Relaxed surfaces of Cu7Sb2Te2 (P4mm)

Miller indices refer to the conventional cell with roughly a = 4.0 Å, c = 11.9 Å. A slab's termination, or an adsorbate's site, needn't be the most stable one. Unless it was free, the lattice is the bulk crystal's, which may come from another functional.

A (001) slab (7 Cu, 2 Sb and 2 Te atoms), relaxed in r2SCAN with the first 5 atoms held:
11
Lattice="4.0239 0 0 0 4.0239 0 0 0 23.7416" pbc="T T F"
Te 0 0 5.877
Cu 2.012 0 7.517
Cu 0 2.012 7.517
Cu 0 0 9.119
Sb 2.012 2.012 9.306
Sb 0 0 11.803
Cu 2.012 2.012 11.916
Cu 2.012 0 13.58
Cu 0 2.012 13.58
Cu 0 0 15.074
Te 2.012 2.012 15.546

A (001) slab with F added as an adsorbate (28 Cu, 1 F, 8 Sb and 8 Te atoms), relaxed in r2SCAN with the first 20 atoms held:
45
Lattice="8.0477 0 0 0 8.0477 0 0 0 23.7416" pbc="T T F"
Te 0 0 5.877
Te 4.024 0 5.877
Te 0 4.024 5.877
Te 4.024 4.024 5.877
Cu 2.012 0 7.517
Cu 6.036 0 7.517
Cu 0 2.012 7.517
Cu 4.024 2.012 7.517
Cu 2.012 4.024 7.517
Cu 6.036 4.024 7.517
Cu 0 6.036 7.517
Cu 4.024 6.036 7.517
Cu 0 0 9.119
Cu 4.024 0 9.119
Cu 0 4.024 9.119
Cu 4.024 4.024 9.119
Sb 2.012 2.012 9.306
Sb 6.036 2.012 9.306
Sb 2.012 6.036 9.306
Sb 6.036 6.036 9.306
Sb 4.024 4.024 11.741
Sb 0 0 11.807
Sb 4.024 0 11.812
Sb 0 4.024 11.812
Cu 2.003 2.003 11.921
Cu 6.044 2.003 11.921
Cu 2.003 6.044 11.921
Cu 6.044 6.044 11.921
Cu 4.024 2.036 13.548
Cu 2.036 4.024 13.548
Cu 6.012 4.024 13.548
Cu 4.024 6.012 13.548
Cu 1.974 0 13.612
Cu 6.073 0 13.612
Cu 0 1.974 13.612
Cu 0 6.073 13.612
Cu 4.024 0 15.039
Cu 0 4.024 15.039
Cu 4.024 4.024 15.092
Cu 0 0 15.213
Te 2.067 2.067 15.489
Te 5.981 2.067 15.489
Te 2.067 5.981 15.489
Te 5.981 5.981 15.489
F 0 0 17.054

A (001) slab (28 Cu, 8 Sb and 8 Te atoms), relaxed in r2SCAN with the first 20 atoms held:
44
Lattice="8.0477 0 0 0 8.0477 0 0 0 23.7416" pbc="T T F"
Te 0 0 5.877
Te 4.024 0 5.877
Te 0 4.024 5.877
Te 4.024 4.024 5.877
Cu 2.012 0 7.517
Cu 6.036 0 7.517
Cu 0 2.012 7.517
Cu 4.024 2.012 7.517
Cu 2.012 4.024 7.517
Cu 6.036 4.024 7.517
Cu 0 6.036 7.517
Cu 4.024 6.036 7.517
Cu 0 0 9.119
Cu 4.024 0 9.119
Cu 0 4.024 9.119
Cu 4.024 4.024 9.119
Sb 2.012 2.012 9.306
Sb 6.036 2.012 9.306
Sb 2.012 6.036 9.306
Sb 6.036 6.036 9.306
Sb 0 0 11.803
Sb 4.024 0 11.801
Sb 0 4.024 11.801
Sb 4.024 4.024 11.803
Cu 2.012 2.012 11.916
Cu 6.035 2.012 11.916
Cu 2.012 6.035 11.916
Cu 6.035 6.035 11.916
Cu 2.013 0 13.579
Cu 6.034 0 13.579
Cu 0 2.013 13.579
Cu 4.024 2.011 13.578
Cu 2.011 4.024 13.578
Cu 6.037 4.024 13.578
Cu 0 6.034 13.579
Cu 4.024 6.037 13.578
Cu 0 0 15.066
Cu 4.024 0 15.073
Cu 0 4.024 15.073
Cu 4.024 4.024 15.069
Te 2.012 2.012 15.542
Te 6.035 2.012 15.542
Te 2.012 6.035 15.542
Te 6.035 6.035 15.542
